Relaxed structures from a DFT study of a regular O atom near the interface of amorphous Al2O3 on amorphous InGaZnO4

They can include metastable forms and reference structures, such as a clean host or a free molecule. Learned potentials proposed many of the starting structures, and made any amorphous part.

A reaction's end (Al52Ga20HIn20O158Zn20, charge +1), relaxed in r2SCAN:
271
Lattice="11 0 0 0 11 0 0 0 25.6374" pbc="T T T"
Ga 8.277 3.63 0.164
O 7.599 9.469 0.237
O 0.298 9.916 0.223
H 8.571 6.095 0.401
In 2.581 3.941 0.484
Zn 6.817 0.166 0.685
Zn 3.573 0.538 0.69
O 5.75 7.165 0.664
O 8.91 5.398 0.986
Ga 5.686 5.267 1.102
In 3.63 7.541 1.079
O 1.449 7.756 1.128
In 9.446 9.122 1.089
O 5.831 3.207 1.165
O 3.832 5.399 1.301
In 0.084 6.175 1.257
O 3.046 2.206 1.627
O 9.069 2.828 1.598
Zn 10.988 2.859 1.61
O 3.377 9.783 1.567
O 0.358 0.946 1.711
Zn 1.503 9.691 1.829
O 5.656 0.313 2.232
O 0.883 4.439 2.217
O 9.691 7.488 2.531
Ga 5.827 2.096 2.577
O 8.841 10.524 2.592
O 6.417 5.545 2.873
Ga 10.418 0.297 3.145
Zn 8.426 5.891 3.074
O 4.365 7.715 3.097
Ga 2.889 2.014 3.432
In 4.367 9.902 3.45
Zn 8.851 2.857 3.52
O 0.451 9.706 3.496
O 1.108 6.689 3.642
O 7.186 1.979 3.81
O 4.632 2.676 3.892
Zn 5.022 4.698 4.028
Ga 1.342 4.836 3.994
Ga 10.801 7.953 3.969
O 2.941 0.326 4.101
O 9.312 4.562 4.232
Zn 2.926 7.109 4.269
In 6.074 7.368 4.328
O 1.684 2.97 4.384
O 6.152 9.442 4.407
In 7.585 10.934 4.371
O 10.084 1.501 4.463
O 3.215 5.178 4.569
O 7.971 6.914 5.011
Zn 1.675 10.15 5.019
O 3.042 8.809 5.147
Ga 5.718 2.377 5.531
O 6.205 4.178 5.54
Zn 0.107 2.789 5.642
O 10.717 8.057 5.758
O 8.916 10.137 5.777
O 0.807 4.833 5.87
In 8.282 4.976 5.976
O 6.658 0.917 6.062
O 5.109 6.788 6.125
In 2.763 3.977 6.345
O 4.118 2.267 6.56
Zn 0.313 6.462 6.736
In 8.754 8.223 6.691
O 0.972 10.673 6.753
In 9.924 0.434 7.039
In 3.947 8.255 6.965
Zn 2.754 0.852 7.099
O 9.705 2.558 7.099
O 1.47 2.468 7.169
Zn 5.64 5.349 7.392
O 9.428 6.24 7.383
O 4.202 10.347 7.367
O 1.828 7.558 7.592
O 7.426 4.43 7.81
O 7.014 8.77 7.798
Ga 0.898 9.16 7.848
In 6.38 10.806 7.78
O 3.965 4.47 7.989
O 8.374 0.368 8.484
Ga 4.348 2.689 8.527
O 10.17 8.902 8.453
O 6.016 1.883 8.649
In 8.03 2.555 8.552
In 0.226 3.062 8.772
Zn 8.528 5.529 9.033
O 3.292 1.14 9.097
O 4.211 8.269 9.088
O 10.874 1.002 9.271
O 5.92 6.062 9.288
O 1.953 9.694 9.341
Ga 3.863 10.161 9.274
Zn 2.255 7.526 9.58
O 9.448 3.841 9.651
In 6.316 8.112 9.661
O 5.649 10.395 9.921
Zn 1.58 0.5 9.974
O 1.648 3.9 10.007
Ga 9.988 7.945 10.068
O 8.315 7.092 10.21
O 4.495 3.385 10.375
Ga 4.688 5.25 10.362
O 0.465 6.925 10.374
In 9.33 0.218 10.47
Zn 5.972 1.388 10.569
O 7.903 1.762 10.684
O 3.181 6.352 10.787
Ga 2.831 2.99 11.177
O 9.751 9.363 11.277
O 2.083 1.377 11.583
In 1.191 5.333 11.612
In 9.142 3.064 11.711
O 3.417 9.334 11.78
O 5.41 5.892 12.033
Zn 7.493 6.375 11.976
Ga 4.225 7.48 11.972
O 5.926 8.425 11.98
O 5.158 1.218 12.274
O 10.97 3.654 12.296
Zn 5.066 10.302 12.285
O 10.068 1.008 12.434
O 8.11 4.667 12.466
O 2.797 4.172 12.563
Ga 0.865 1.244 12.924
Ga 9.811 8.935 13.085
O 8.314 7.78 13.246
Ga 2.3 9.123 13.266
Zn 4.333 4.846 13.434
O 0.552 8.281 13.393
O 3.241 7.363 13.495
O 0.561 5.617 13.638
Ga 5.949 2.013 13.685
O 7.816 2.2 13.747
Ga 6.696 8.454 13.799
O 1.503 10.755 13.819
O 5.873 3.817 14.02
Al 0.046 3.997 14.096
Al 7.723 4.095 14.087
O 6.275 10.214 14.053
O 0.758 2.361 14.347
Al 0.647 7 14.633
O 9.523 10.003 14.554
In 9.32 1.116 14.785
O 9.403 3.821 14.866
O 7.441 5.61 15.06
O 3.092 9.258 15.074
O 5.72 7.63 15.232
O 4.115 5.706 15.324
Al 3.629 7.531 15.308
O 5.338 1.462 15.381
O 10.205 7.277 15.594
Al 1.908 10.464 15.563
O 1.968 6.785 15.735
Al 6.196 10.94 15.665
O 3.05 3.389 15.767
Al 5.805 5.734 15.843
O 0.671 4.253 15.997
Al 2.448 5.05 16.05
Al 8.649 6.519 16.036
Al 9.823 9.02 16.037
Al 1.376 2.505 16.063
O 7.84 0.329 16.221
O 2.224 0.991 16.285
O 8.178 8.281 16.329
O 0.465 9.7 16.347
Al 4.59 2.782 16.382
O 10.497 1.885 16.524
Al 9.778 3.588 16.686
O 5.721 4.136 16.78
O 5.533 9.772 16.795
Al 6.514 8.245 16.937
O 8.925 5.179 17.195
O 8.049 2.841 17.251
O 3.956 7.685 17.277
O 6.641 6.421 17.384
Al 7.262 4.367 17.625
O 2.736 10.189 17.728
Al 7.893 1.176 17.773
O 2.509 5.212 17.826
Al 4.189 9.329 17.843
O 4.276 1.957 17.899
O 1.532 2.593 18.039
Al 2.629 1.06 18.125
Al 0.993 9.606 18.058
Al 2.728 6.882 18.307
O 10.317 3.538 18.5
O 1.373 7.962 18.53
O 10.189 9.113 18.536
O 6.473 0.56 18.643
Al 10.873 1.804 18.628
Al 1.163 4.311 18.651
O 6.761 8.535 18.715
O 0.856 0.222 18.828
O 9.304 0.839 18.773
O 0.13 5.756 18.911
Al 7.221 6.822 19.15
Al 9.462 5.065 19.236
O 7.471 4.779 19.336
O 8.957 6.857 19.343
Al 10.709 7.459 19.262
Al 5.099 1.542 19.438
O 4.57 9.377 19.636
Al 9.487 10.313 19.641
Al 6.39 10.008 19.783
O 3.36 0.905 19.876
O 3.471 6.754 19.919
O 1.904 4.244 20.338
O 0.451 1.933 20.448
O 5.962 2.864 20.396
O 5.969 6.437 20.36
O 8.002 10.179 20.503
Al 0.965 0.215 20.716
Al 4.847 7.793 20.731
Al 6.161 4.676 20.776
O 2.065 9.773 20.844
O 5.609 0.404 20.9
Al 3.744 10.485 20.934
O 9.77 4.697 20.964
Al 2.963 5.493 21.04
O 0.131 7.497 20.985
O 10.441 10.376 21.082
Al 1.307 3.013 21.479
O 6.19 8.821 21.485
O 4.392 4.606 21.64
Al 6.567 1.761 21.727
Al 0.072 5.796 21.807
Al 1.675 8.174 21.763
O 3.621 8.249 21.999
O 1.846 6.293 22.142
Al 7.623 9.595 22.115
O 8.242 2.303 22.235
O 7.205 4.845 22.292
Al 8.875 4.127 22.401
O 1.008 0.462 22.541
O 2.708 2.448 22.482
O 0.475 3.999 22.646
O 3.878 10.926 22.741
Al 4.141 3.383 22.898
Al 10.629 10.222 22.86
O 9.068 9.056 22.981
O 7.103 0.1 23.078
O 5.609 2.397 23.096
O 9.862 6.002 23.09
Al 2.482 0.856 23.308
O 0.769 8.837 23.28
O 5.101 6.482 23.602
Al 4.176 7.923 23.621
Al 8.456 1.341 23.746
Al 6.622 5.744 23.71
Al 5.37 10.831 23.699
Al 9.344 7.482 23.778
O 9.95 0.454 24.15
O 9.295 3.675 24.182
O 5.409 9.133 24.239
Al 0.072 3.962 24.329
O 7.665 7.105 24.292
O 4.061 3.486 24.665
O 2.865 8.05 24.754
O 2.155 0.549 24.971
Al 5.689 2.637 25.01
Al 1.081 8.401 25.017
O 7.489 1.91 25.147
O 6.691 4.581 25.089
O 5.18 0.813 25.17
Al 6.584 8.206 25.2
O 0.535 2.567 25.311
O 0.991 5.141 25.262
O 10.28 7.658 25.288
Al 0.429 0.744 25.469
